Mg4VN4 (P-43m)

The formula and the starting structure were drawn at random, so another structure may well be more stable.

PBEsol: plane-wave DFT (VASP), gave the structure
MACE-MPA-0: machine-learned potential, relaxed for itself

Computing times, on virtual CPUs of a shared server
Method | k-points | One run
PBEsol (VASP) | 6×6×6 | 92 s on 1 CPU
r2SCAN+rVV10 (VASP) | 6×6×6 | 4.9 min on 1 CPU
HSE06 (VASP) | 4×4×4 | 6.9 min on 8 CPUs
MACE-MPA-0 | n/a | under 1 s on 1 CPU
One run is the wall time to compute the 9-atom cell from scratch, at fixed geometry with those k-points, plus any analysis of its bands, orbitals and charges, which differs between methods.

The density of states is a broadened average over interpolated bands, and can be 20% or more from the value at the Fermi level itself. Bulk Mg4VN4 was computed with parallel spins. At its relaxed geometry under PBEsol, the lower of two antiparallel starts ends within 15 meV per magnetic atom, so the true order is left open. A review of the runs doubts the band gap from HSE06 (VASP), as the run may have ended in a false, metastable or unconverged electronic or spin state.

Property | PBEsol | MACE-MPA-0
Formation energy (eV/atom) | −0.421 | −0.452
Spin moment per atom (μB) | 0.11 | n/a
Volume per atom (Å³) | 12.11 | 12.30
Bulk modulus (GPa) | 133 | 128
Density of states at E_F (states/eV per atom) | 0.32 | n/a
Shear modulus (GPa) | 78 | 78
Debye temperature from elasticity (K) | 723 | 724
Highest phonon at Γ (cm⁻¹) | 607 | 578

It has no band gap in PBEsol, and the states at the Fermi level are mainly V d.

At 0 K, PBEsol finds no imaginary vibration at the zone centre.

data_Mg4VN4
_symmetry_space_group_name_H-M 'P-43m'
_symmetry_Int_Tables_number 215
_cell_length_a 4.777
_cell_length_b 4.777
_cell_length_c 4.777
_cell_angle_alpha 90
_cell_angle_beta 90
_cell_angle_gamma 90
loop_
_atom_site_label
_atom_site_fract_x
_atom_site_fract_y
_atom_site_fract_z
N1 0.2591 0.2591 0.2591
Mg1 0 0 0.5
Mg2 0 0 0
V1 0.5 0.5 0.5